Relaxed surfaces of NbN (P63/mmc)

Miller indices refer to the conventional cell with roughly a = 3.0 Å, c = 11.5 Å. A slab's termination, or an adsorbate's site, needn't be the most stable one. Unless it was free, the lattice is the bulk crystal's, which may come from another functional.

A (11-28) slab (44 N and 44 Nb atoms), relaxed in r2SCAN with the first 24 atoms held:
88
Lattice="5.2782 0 0 0 16.2928 0 0 0 24.9657" pbc="T T F"
Nb 4.398 3.31 11.434
Nb 0.88 11.456 11.434
N 0 1.307 11.472
N 3.519 5.38 11.472
Nb 4.398 7.45 11.51
N 0 9.453 11.472
N 1.759 13.526 11.472
Nb 0.88 15.596 11.51
Nb 1.759 2.17 12.445
Nb 3.519 10.316 12.445
N 2.639 0.167 12.483
N 0.88 4.24 12.483
Nb 1.759 6.31 12.521
N 2.639 8.313 12.483
N 4.398 12.386 12.483
Nb 3.519 14.457 12.521
Nb 4.398 1.03 13.456
N 3.519 3.1 13.494
Nb 4.398 5.17 13.532
N 0 7.173 13.494
Nb 0.88 9.176 13.456
N 1.759 11.246 13.494
Nb 0.88 13.317 13.532
N 0 15.32 13.494
N 0.029 6.072 7.256
N 5.25 14.218 7.256
N 1.697 1.896 7.556
Nb 4.559 7.996 7.556
N 3.581 10.042 7.556
Nb 0.719 16.142 7.556
Nb 0.776 4.207 7.653
Nb 4.502 12.354 7.653
N 2.687 4.735 8.228
N 2.591 12.881 8.228
Nb 3.28 2.714 8.42
Nb 1.998 10.86 8.42
Nb 1.71 6.712 8.467
Nb 3.568 14.858 8.467
N 4.416 0.665 8.564
N 0.863 8.811 8.564
Nb 4.349 5.673 9.268
Nb 0.93 13.819 9.268
N 5.193 3.624 9.407
N 3.553 7.721 9.409
N 0.086 11.771 9.407
N 1.725 15.868 9.409
Nb 0.894 1.671 9.576
Nb 4.384 9.817 9.576
Nb 1.758 4.464 10.336
Nb 3.52 12.611 10.336
Nb 3.462 0.508 10.493
N 2.683 2.531 10.457
N 0.899 6.576 10.46
Nb 1.816 8.654 10.493
N 2.595 10.677 10.457
N 4.38 14.723 10.46
N 0.899 1.904 14.506
N 2.683 5.949 14.509
Nb 3.462 7.972 14.473
N 4.38 10.05 14.506
N 2.595 14.096 14.509
Nb 1.816 16.119 14.473
Nb 1.758 4.016 14.629
Nb 3.52 12.162 14.629
Nb 0.894 6.809 15.389
Nb 4.384 14.956 15.389
N 3.553 0.759 15.556
N 5.193 4.856 15.558
N 1.725 8.905 15.556
N 0.086 13.002 15.558
Nb 4.349 2.807 15.697
Nb 0.93 10.953 15.697
N 4.416 7.815 16.402
N 0.863 15.961 16.402
Nb 1.71 1.768 16.499
Nb 3.28 5.766 16.546
Nb 3.568 9.915 16.499
Nb 1.998 13.913 16.546
N 2.687 3.746 16.738
N 2.591 11.892 16.738
Nb 0.776 4.273 17.312
Nb 4.502 12.419 17.312
Nb 4.559 0.484 17.41
N 1.697 6.585 17.41
Nb 0.719 8.631 17.41
N 3.581 14.731 17.41
N 0.029 2.408 17.71
N 5.25 10.555 17.71

A (10-15) slab (56 N and 56 Nb atoms), relaxed in r2SCAN with the first 36 atoms held:
112
Lattice="6.0947 0 0 1.5237 17.0585 0 0 0 26.5182" pbc="T T F"
Nb 1.524 1.264 11.262
Nb 4.571 1.264 11.262
N 3.047 2.768 11.711
N 6.095 2.768 11.711
Nb 1.524 4.273 12.159
Nb 4.571 4.273 12.159
Nb 3.047 12.462 12.438
Nb 6.095 12.462 12.438
N 3.047 14.712 12.408
N 6.095 14.712 12.408
N 3.047 10.277 12.547
N 6.095 10.277 12.547
N 3.047 5.842 12.686
N 6.095 5.842 12.686
Nb 3.047 8.092 12.656
Nb 6.095 8.092 12.656
Nb 1.524 16.281 12.934
Nb 4.571 16.281 12.934
N 1.524 0.727 13.383
N 4.571 0.727 13.383
Nb 3.047 2.232 13.832
Nb 6.095 2.232 13.832
Nb 1.524 10.421 14.111
Nb 4.571 10.421 14.111
N 1.524 12.67 14.08
N 4.571 12.67 14.08
N 1.524 8.235 14.219
N 4.571 8.235 14.219
Nb 1.524 6.05 14.328
Nb 4.571 6.05 14.328
N 1.524 3.801 14.359
N 4.571 3.801 14.359
Nb 3.047 14.239 14.607
Nb 6.095 14.239 14.607
N 1.524 15.744 15.056
N 4.571 15.744 15.056
N 1.516 16.65 7.295
Nb 6.087 1.58 7.647
N 6.089 4.104 7.667
N 4.574 16.44 7.746
N 4.589 12.337 7.802
Nb 1.505 14.699 7.82
N 1.538 12.391 7.869
Nb 4.565 14.404 7.894
N 3.049 7.014 8.107
N 6.093 7.145 8.147
Nb 1.478 5.547 8.158
Nb 4.621 5.545 8.157
Nb 1.59 8.34 8.916
Nb 4.504 8.345 8.916
Nb 6.115 11.91 8.879
N 1.461 1.861 9.046
Nb 2.983 16.729 8.966
Nb 6.149 16.727 8.975
N 4.626 1.861 9.054
Nb 3.023 12.313 9.248
N 3.03 14.525 9.242
N 6.086 14.442 9.25
N 3.048 9.939 9.434
N 6.1 9.935 9.367
Nb 3.036 3.1 9.614
Nb 6.097 3.473 9.705
N 1.634 4.844 10.046
N 4.463 4.839 10.045
Nb 6.095 6.347 10.394
Nb 3.051 6.46 10.383
N 1.407 12.275 10.744
N 4.67 12.278 10.748
N 4.568 16.777 10.736
Nb 1.543 14.428 10.803
Nb 4.565 14.419 10.823
N 1.51 16.769 10.777
N 1.504 7.926 10.984
N 4.593 7.932 10.984
Nb 1.56 10.185 11.017
Nb 4.536 10.195 11.014
Nb 1.568 0.149 15.434
Nb 4.526 0.149 15.443
Nb 3.041 8.241 15.785
Nb 6.078 8.223 15.845
N 3.045 10.567 15.756
N 6.09 10.564 15.755
N 3.057 6.028 15.915
N 6.096 6.007 15.92
N 3.05 1.729 15.969
N 6.081 1.688 15.999
Nb 6.156 3.881 16.089
Nb 3.013 3.865 16.259
Nb 1.521 12.165 16.328
Nb 4.565 12.169 16.328
N 3.036 13.741 16.699
N 6.099 13.743 16.705
Nb 1.531 15.341 17.224
Nb 4.558 15.303 17.213
Nb 1.456 6.403 17.412
Nb 4.628 6.464 17.403
N 1.52 8.577 17.395
N 4.555 8.592 17.403
Nb 4.671 1.714 17.641
Nb 1.397 1.855 17.596
N 4.545 4.023 17.627
N 3.06 16.739 17.574
N 6.088 16.719 17.64
N 1.613 4.096 17.736
Nb 3.036 10.144 17.809
Nb 6.092 10.166 17.815
Nb 3.04 12.877 18.525
Nb 6.091 12.882 18.526
N 1.519 11.4 18.611
N 4.562 11.397 18.607
Nb 6.077 4.151 18.831
N 6.07 6.153 18.843

A (10-15) slab (28 N and 28 Nb atoms), relaxed in r2SCAN with the first 19 atoms held:
56
Lattice="3.0474 0 0 1.5237 17.0585 0 0 0 26.7664" pbc="T T F"
Nb 1.524 1.264 11.262
N 3.047 2.768 11.711
Nb 1.524 4.273 12.159
Nb 3.047 12.462 12.438
N 3.047 14.712 12.408
N 3.047 10.277 12.547
N 3.047 5.842 12.686
Nb 3.047 8.092 12.656
Nb 1.524 16.281 12.934
N 1.524 0.727 13.383
Nb 3.047 2.232 13.832
Nb 1.524 10.421 14.111
N 1.524 12.67 14.08
N 1.524 8.235 14.219
Nb 1.524 6.05 14.328
N 1.524 3.801 14.359
Nb 3.047 14.239 14.607
N 1.524 15.744 15.056
Nb 1.524 0.19 15.504
N 1.524 16.587 7.344
Nb 3.047 1.518 7.556
N 3.047 4.041 7.651
Nb 1.524 14.654 7.799
Nb 1.524 5.451 8.079
N 3.047 7.015 8.071
Nb 1.524 8.295 8.877
Nb 3.047 16.673 9.005
N 1.524 1.827 9.077
N 3.047 14.362 9.165
N 3.047 9.893 9.31
Nb 3.047 12.018 9.376
Nb 3.047 3.41 9.66
N 1.524 4.915 10.061
Nb 3.047 6.458 10.347
Nb 1.524 14.573 10.702
N 1.524 16.828 10.726
N 1.524 12.456 10.814
Nb 1.524 10.239 10.876
N 1.524 7.952 10.98
Nb 3.047 8.316 15.806
N 3.047 10.602 15.77
N 3.047 6.172 15.903
N 3.047 1.748 16.056
Nb 3.047 3.955 16.115
Nb 1.524 12.181 16.366
N 3.047 13.814 16.768
Nb 1.524 6.074 17.336
N 1.524 8.588 17.306
Nb 1.524 15.334 17.493
Nb 1.524 2.121 17.566
N 3.047 16.725 17.565
N 1.524 4.143 17.748
Nb 3.047 10.153 17.816
N 1.524 11.388 18.605
Nb 3.047 12.924 18.626
N 1.524 14.307 19.099
